Relaxed point defects in Co3Sn7 (Im-3m)

Each is one defect in a periodic cell, named by the atoms that it adds and removes. Nearby atoms may have rearranged, and its site needn't be the most stable one. Unless it was free, the lattice is the bulk crystal's, which may come from another functional.

One interstitial H atom (Co6HSn14, net moment 1.1 μB), relaxed in r2SCAN with the lattice free:
21
Lattice="4.5941 4.7021 -4.6161 4.594 4.625 4.5433 4.594 -4.6251 -4.5432" pbc="T T T"
Sn 6.905 0.038 -4.653
Sn 9.204 2.368 -4.649
Sn 6.123 3.183 -3.175
Sn 12.286 3.183 -3.175
Sn 9.204 4.924 -2.485
Sn 4.61 0.006 -2.364
Sn 7.644 1.437 -1.594
H 9.204 3.133 -1.636
Co 4.61 4.686 -1.529
Co 3.2 -0.01 -0.075
Co 6.02 -0.01 -0.075
Sn 4.61 2.375 -0.145
Co 9.204 3.189 -0.096
Sn 6.909 4.663 -0.11
Co 9.204 6.089 -0.13
Co 4.61 4.642 1.328
Sn 1.5 1.494 1.391
Sn 7.72 1.494 1.391
Sn 6.17 6.062 2.949
Sn 3.107 3.104 3.003
Sn 6.113 3.104 3.003
